Relaxed crystal structures

PaFe2 (Fd-3m), relaxed in r2SCAN:
{"group": "Fd-3m", "origin": 2, "cell": {"a": 7.199}, "sites": [["Pa", "8b", 0.375, 0.375, 0.375], ["Fe", "16c", 0, 0, 0]]}

YPaFe4 (F-43m), relaxed in r2SCAN:
{"group": "F-43m", "cell": {"a": 7.294}, "sites": [["Y", "4a", 0, 0, 0], ["Pa", "4c", 0.25, 0.25, 0.25], ["Fe", "16e", 0.6239, 0.6239, 0.6239]]}

CmFe2 (Fd-3m), relaxed in r2SCAN:
{"group": "Fd-3m", "origin": 2, "cell": {"a": 7.378}, "sites": [["Cm", "8b", 0.375, 0.375, 0.375], ["Fe", "16c", 0, 0, 0]]}

PuFe2 (Fd-3m), relaxed in r2SCAN:
{"group": "Fd-3m", "origin": 2, "cell": {"a": 7.292}, "sites": [["Pu", "8b", 0.375, 0.375, 0.375], ["Fe", "16c", 0, 0, 0]]}

AmFe2 (Fd-3m), relaxed in r2SCAN:
{"group": "Fd-3m", "origin": 2, "cell": {"a": 7.342}, "sites": [["Am", "8b", 0.375, 0.375, 0.375], ["Fe", "16c", 0, 0, 0]]}

PaCmFe4 (P-3m1), relaxed in r2SCAN:
{"group": "P-3m1", "cell": {"a": 5.162, "c": 8.536}, "sites": [["Pa", "2d", "1/3", "2/3", 0.0546], ["Cm", "2d", "1/3", "2/3", 0.4357], ["Fe", "1a", 0, 0, 0], ["Fe", "1b", 0, 0, 0.5], ["Fe", "6i", 0.8369, 0.1631, 0.247]]}

PuCmFe4 (F-43m), relaxed in r2SCAN:
{"group": "F-43m", "cell": {"a": 7.337}, "sites": [["Cm", "4a", 0, 0, 0], ["Pu", "4c", 0.25, 0.25, 0.25], ["Fe", "16e", 0.6227, 0.6227, 0.6227]]}

PuCmFe4 (R-3m), relaxed in r2SCAN:
{"group": "R-3m", "cell": {"a": 5.207, "c": 25.267}, "sites": [["Cm", "6c", 0, 0, 0.1891], ["Pu", "6c", 0, 0, 0.3163], ["Fe", "3a", 0, 0, 0], ["Fe", "3b", 0, 0, 0.5], ["Fe", "18h", 0.5018, 0.4982, 0.2502]]}

PuCmFe4 (P-3m1), relaxed in r2SCAN:
{"group": "P-3m1", "cell": {"a": 5.203, "c": 8.538}, "sites": [["Pu", "2d", "1/3", "2/3", 0.0533], ["Cm", "2d", "1/3", "2/3", 0.4331], ["Fe", "1a", 0, 0, 0], ["Fe", "1b", 0, 0, 0.5], ["Fe", "6i", 0.8398, 0.1602, 0.2497]]}

PuCmFe4 (R-3m), relaxed in r2SCAN:
{"group": "R-3m", "cell": {"a": 5.199, "c": 50.641}, "sites": [["Pu", "6c", 0, 0, 0.0313], ["Pu", "6c", 0, 0, 0.2831], ["Cm", "6c", 0, 0, 0.2198], ["Cm", "6c", 0, 0, 0.4685], ["Fe", "6c", 0, 0, 0.1245], ["Fe", "6c", 0, 0, 0.3747], ["Fe", "9e", 0.5, 0, 0], ["Fe", "9d", 0.5, 0, 0.5], ["Fe", "18h", 0.4991, 0.5009, 0.2508]]}
